Relaxed structures: P63/mmc Ti3Al(0001) on Fm-3m MgO(100)

3 cells of Ti3Al(0001) on 10 of MgO(100), with [11-20] along [011]; the film is strained by +3.1% and −0.8% in the plane and −0.5% along its normal. The learned potential PET-MAD placed the film on the substrate, for up to three pairs of terminations. DFT then relaxed up to 6 Å on each side of the interface, with the rest of the substrate held and the rest of the film rigid, and the same atoms of each slab alone.

The interface (15 Al, 90 Mg, 90 O and 45 Ti atoms), relaxed in r2SCAN+rVV10:
240
Lattice="-5.9181 0 0 -2.9591 -14.7953 0 0 0 43.2" pbc="T T F"
O -7.4 -13.316 7.301
O -4.441 -13.316 7.301
Mg -5.921 -11.836 7.317
Mg -2.962 -11.836 7.317
O -7.4 -10.357 7.301
O -4.441 -10.357 7.301
Mg -5.921 -8.877 7.317
Mg -2.962 -8.877 7.317
O -4.441 -7.398 7.301
O -1.482 -7.398 7.301
Mg -5.921 -5.918 7.317
Mg -2.962 -5.918 7.317
O -4.441 -4.439 7.301
O -1.482 -4.439 7.301
Mg -5.921 -2.959 7.317
Mg -2.962 -2.959 7.317
O -4.441 -1.48 7.301
O -1.482 -1.48 7.301
Mg -2.962 0 7.317
Mg -0.003 0 7.317
Mg -7.4 -13.316 9.405
Mg -4.441 -13.316 9.405
O -5.921 -11.837 9.424
O -2.962 -11.837 9.424
Mg -7.4 -10.357 9.405
Mg -4.441 -10.357 9.405
O -5.921 -8.878 9.424
O -2.962 -8.878 9.424
Mg -4.441 -7.398 9.405
Mg -1.482 -7.398 9.405
O -5.921 -5.919 9.424
O -2.962 -5.919 9.424
Mg -4.441 -4.439 9.405
Mg -1.482 -4.439 9.405
O -5.921 -2.96 9.424
O -2.962 -2.96 9.424
Mg -4.441 -1.48 9.405
Mg -1.482 -1.48 9.405
O -2.962 -0.001 9.424
O -0.003 -0.001 9.424
O -7.4 -13.316 11.517
O -4.44 -13.316 11.517
Mg -5.92 -11.837 11.5
Mg -2.961 -11.837 11.5
O -7.399 -10.357 11.517
O -4.44 -10.357 11.517
Mg -5.92 -8.878 11.5
Mg -2.961 -8.878 11.5
O -4.44 -7.398 11.517
O -1.481 -7.398 11.517
Mg -5.92 -5.918 11.5
Mg -2.961 -5.918 11.5
O -4.44 -4.439 11.517
O -1.481 -4.439 11.517
Mg -5.92 -2.959 11.5
Mg -2.961 -2.959 11.5
O -4.44 -1.48 11.517
O -1.481 -1.48 11.517
Mg -2.961 0 11.5
Mg -0.002 0 11.5
Mg -7.398 -13.316 13.6
Mg -4.439 -13.316 13.6
O -5.918 -11.836 13.6
O -2.959 -11.836 13.6
Mg -7.398 -10.357 13.6
Mg -4.439 -10.357 13.6
O -5.918 -8.877 13.6
O -2.959 -8.877 13.6
Mg -4.439 -7.398 13.6
Mg -1.48 -7.398 13.6
O -5.918 -5.918 13.6
O -2.959 -5.918 13.6
Mg -4.439 -4.439 13.6
Mg -1.48 -4.439 13.6
O -5.918 -2.959 13.6
O -2.959 -2.959 13.6
Mg -4.439 -1.479 13.6
Mg -1.479 -1.479 13.6
O -2.959 0 13.6
O 0 0 13.6
O -7.398 -13.316 15.692
O -4.439 -13.316 15.692
Mg -5.918 -11.836 15.692
Mg -2.959 -11.836 15.692
O -7.398 -10.357 15.692
O -4.439 -10.357 15.692
Mg -5.918 -8.877 15.692
Mg -2.959 -8.877 15.692
O -4.439 -7.398 15.692
O -1.48 -7.398 15.692
Mg -5.918 -5.918 15.692
Mg -2.959 -5.918 15.692
O -4.439 -4.439 15.692
O -1.48 -4.439 15.692
Mg -5.918 -2.959 15.692
Mg -2.959 -2.959 15.692
O -4.439 -1.479 15.692
O -1.479 -1.479 15.692
Mg -2.959 0 15.692
Mg 0 0 15.692
Mg -7.398 -13.316 17.784
Mg -4.439 -13.316 17.784
O -5.918 -11.836 17.784
O -2.959 -11.836 17.784
Mg -7.398 -10.357 17.784
Mg -4.439 -10.357 17.784
O -5.918 -8.877 17.784
O -2.959 -8.877 17.784
Mg -4.439 -7.398 17.784
Mg -1.48 -7.398 17.784
O -5.918 -5.918 17.784
O -2.959 -5.918 17.784
Mg -4.439 -4.439 17.784
Mg -1.48 -4.439 17.784
O -5.918 -2.959 17.784
O -2.959 -2.959 17.784
Mg -4.439 -1.479 17.784
Mg -1.479 -1.479 17.784
O -2.959 0 17.784
O 0 0 17.784
Mg -5.917 -14.778 19.895
Mg -2.958 -14.78 19.896
O -7.397 -13.297 19.913
O -4.437 -13.298 19.913
Mg -5.917 -11.838 19.912
Mg -2.958 -11.838 19.912
O -7.397 -10.38 19.909
O -4.437 -10.38 19.909
Mg -5.917 -8.897 19.891
Mg -2.958 -8.896 19.892
O -7.397 -7.404 19.869
O -4.437 -7.404 19.869
Mg -5.917 -5.911 19.863
Mg -2.958 -5.911 19.866
O -4.438 -4.439 19.851
O -1.478 -4.439 19.851
Mg -5.917 -2.968 19.867
Mg -2.958 -2.969 19.864
O -4.438 -1.474 19.873
O -1.479 -1.474 19.873
Mg -4.439 -7.381 21.928
Mg -1.476 -7.381 21.928
O -5.917 -5.877 21.939
O -2.958 -5.882 21.95
O -2.958 -3.006 21.941
Mg -4.436 -1.507 21.934
Mg -1.479 -1.507 21.934
O -5.916 -14.772 21.974
O -2.958 -14.779 21.982
O -5.917 -8.905 21.96
O -2.958 -8.899 21.969
Mg -4.438 -4.44 21.952
Mg -1.477 -4.44 21.953
O -5.917 -2.999 21.951
Mg -7.4 -13.32 22.063
Mg -4.433 -13.32 22.063
O -5.917 -11.841 22.142
O -2.957 -11.84 22.138
Mg -7.398 -10.355 22.058
Mg -4.435 -10.355 22.058
O -7.381 -7.351 23.904
O -4.451 -7.351 23.904
O -4.42 -1.546 23.913
O -1.494 -1.546 23.914
Mg -5.916 -8.739 24.046
Mg -2.957 -0.157 24.047
Mg -2.957 -8.726 24.052
Mg -2.957 -5.97 24.1
Mg -5.916 -5.933 24.059
Mg -2.957 -2.959 24.074
Mg -5.916 -2.921 24.119
Mg -5.916 -0.178 24.064
O -4.442 -4.44 24.233
O -1.471 -4.44 24.233
O -7.397 -13.442 24.278
O -4.434 -13.442 24.278
Mg -5.915 -11.814 24.314
O -7.393 -10.236 24.253
O -4.438 -10.236 24.252
Mg -2.957 -11.806 24.355
Ti -7.395 -13.847 26.345
Ti -4.434 -13.847 26.344
Ti -7.356 -9.781 26.394
Ti -4.473 -9.779 26.396
Ti -4.393 -4.504 26.379
Ti -1.518 -4.504 26.379
Ti -5.913 -7.119 26.812
Al -2.954 -7.023 26.806
Ti -2.954 -1.771 26.869
Al -5.912 -1.632 26.884
Al -5.913 -11.842 27.112
Ti -2.954 -11.788 27.279
Ti -5.913 -3.758 28.904
Al -2.954 -3.813 28.913
Al -2.954 -13.8 29.007
Ti -5.913 -13.71 29.014
Al -5.913 -8.766 28.971
Ti -2.954 -8.78 28.959
Ti -4.438 -6.291 28.998
Ti -1.469 -6.29 28.997
Ti -4.387 -1.407 29.129
Ti -1.52 -1.408 29.128
Ti -7.338 -11.203 29.204
Ti -4.487 -11.203 29.205
Ti -7.431 -14.469 31.319
Ti -4.395 -14.472 31.319
Al -5.913 -12.043 31.319
Ti -2.954 -12.037 31.319
Ti -7.354 -9.54 31.319
Ti -4.472 -9.537 31.319
Ti -5.913 -7.106 31.319
Al -2.954 -7.111 31.319
Ti -4.395 -4.608 31.319
Ti -1.513 -4.605 31.319
Al -5.913 -2.18 31.319
Ti -2.954 -2.174 31.319
Al -2.954 -13.69 33.586
Ti -7.352 -11.265 33.642
Ti -4.474 -11.265 33.645
Al -5.913 -8.758 33.586
Ti -4.393 -6.333 33.642
Ti -1.515 -6.333 33.645
Al -2.954 -3.826 33.586
Ti -4.474 -1.402 33.645
Ti -1.433 -1.402 33.642
Ti -5.911 -13.725 33.657
Ti -2.952 -8.793 33.657
Ti -5.911 -3.861 33.657
Ti -2.959 -12.107 35.848
Ti -5.918 -7.175 35.848
Ti -2.959 -2.243 35.848
Ti -7.505 -14.44 35.857
Ti -4.332 -14.445 35.851
Ti -7.291 -9.514 35.851
Ti -4.546 -9.508 35.857
Ti -4.332 -4.582 35.851
Ti -1.587 -4.577 35.857
Al -5.918 -12.041 35.957
Al -2.959 -7.109 35.957
Al -5.918 -2.178 35.957

The strained slab of P63/mmc Ti3Al(0001) alone (15 Al and 45 Ti atoms), relaxed in r2SCAN+rVV10:
60
Lattice="-5.9181 0 0 -2.9591 -14.7953 0 0 0 22.4" pbc="T T F"
Al -5.908 -12.09 6.571
Al -2.949 -7.158 6.571
Al -5.908 -2.226 6.57
Ti -7.476 -14.501 6.679
Ti -4.341 -14.502 6.679
Ti -2.948 -12.086 6.713
Ti -7.3 -9.571 6.679
Ti -4.516 -9.57 6.678
Ti -5.907 -7.156 6.712
Ti -4.341 -4.638 6.679
Ti -1.558 -4.637 6.679
Ti -2.947 -2.223 6.713
Ti -5.909 -13.789 8.862
Al -2.949 -13.739 8.931
Ti -7.336 -11.317 8.868
Ti -4.479 -11.316 8.869
Ti -2.949 -8.857 8.862
Al -5.908 -8.807 8.931
Ti -4.378 -6.385 8.868
Ti -1.52 -6.384 8.868
Ti -5.908 -3.925 8.862
Al -2.949 -3.875 8.931
Ti -4.479 -1.452 8.868
Ti -1.418 -1.453 8.868
Ti -7.426 -14.513 11.199
Ti -4.39 -14.516 11.199
Al -5.908 -12.088 11.199
Ti -2.949 -12.082 11.198
Ti -7.349 -9.585 11.199
Ti -4.467 -9.582 11.199
Ti -5.908 -7.15 11.198
Al -2.949 -7.156 11.199
Ti -4.39 -4.653 11.199
Ti -1.508 -4.65 11.199
Al -5.908 -2.224 11.199
Ti -2.949 -2.219 11.198
Ti -5.905 -13.769 13.536
Al -2.948 -13.735 13.465
Ti -7.346 -11.31 13.522
Ti -4.469 -11.31 13.525
Al -5.907 -8.803 13.465
Ti -2.946 -8.838 13.536
Ti -4.387 -6.378 13.522
Ti -1.51 -6.378 13.525
Ti -5.905 -3.906 13.536
Al -2.948 -3.871 13.465
Ti -4.469 -1.446 13.525
Ti -1.428 -1.446 13.522
Ti -7.5 -14.485 15.737
Ti -4.327 -14.49 15.73
Ti -2.953 -12.151 15.727
Ti -7.286 -9.558 15.73
Ti -4.541 -9.553 15.737
Ti -5.912 -7.22 15.727
Ti -4.327 -4.627 15.73
Ti -1.582 -4.621 15.737
Ti -2.953 -2.288 15.727
Al -5.912 -12.086 15.836
Al -2.953 -7.154 15.836
Al -5.912 -2.223 15.836
